Relaxed point defects in V8C7 (P4332)

Each is one defect in a periodic cell, named by the atoms that it adds and removes. Nearby atoms may have rearranged, and its site needn't be the most stable one. Unless it was free, the lattice is the bulk crystal's, which may come from another functional.

Ge in place of one C atom (C27GeV32), relaxed in r2SCAN:
60
Lattice="8.2999 0 0 0 8.2999 0 8.2999 8.2999 8.2999" pbc="T T T"
V 1.094 7.097 0.836
Ge 1.037 1.037 1.037
C 5.187 1.038 1.037
C 3.143 3.091 1.013
V 5.048 3.085 1.016
V 1.239 3.278 0.981
C 5.228 5.147 1.037
C 1.037 5.187 1.038
V 5.153 7.241 1.001
C 3.114 7.261 1.037
V 3.134 5.222 1.074
V 7.29 5.326 1.059
C 7.284 7.232 1.062
V 7.097 9.136 1.094
V 3.278 9.281 1.239
V 5.217 5.135 2.954
C 9.313 3.143 3.091
V 9.316 5.048 3.085
C 3.127 5.202 3.126
C 7.261 5.187 3.114
V 3.279 7.209 3.148
C 7.261 9.337 3.114
C 11.391 9.313 3.143
V 5.222 9.374 3.134
C 5.202 11.426 3.127
V 3.153 3.153 3.153
C 5.187 7.217 3.158
V 7.096 7.227 3.166
V 9.281 9.539 3.278
V 7.209 11.447 3.279
V 11.385 9.316 5.048
C 9.337 5.228 5.147
V 11.253 5.217 5.135
V 7.421 5.24 5.158
C 7.248 7.249 5.173
C 11.414 7.261 5.187
V 13.457 7.421 5.24
V 7.241 9.3 5.153
C 9.338 9.337 5.187
C 13.447 9.337 5.228
V 13.435 11.253 5.217
V 9.374 11.434 5.222
C 11.426 11.427 5.202
C 7.217 11.458 5.187
V 9.359 7.29 5.326
V 9.136 9.394 7.097
V 7.227 11.466 7.096
V 7.221 7.221 7.221
C 9.362 7.284 7.232
V 11.447 11.578 7.209
C 7.249 13.473 7.248
V 9.3 13.453 7.241
C 11.458 13.487 7.217
V 11.466 15.396 7.227
C 13.473 15.547 7.249
V 13.626 9.359 7.29
C 15.531 9.362 7.284
C 9.337 11.414 7.261
C 13.487 11.414 7.261
V 13.54 13.457 7.421
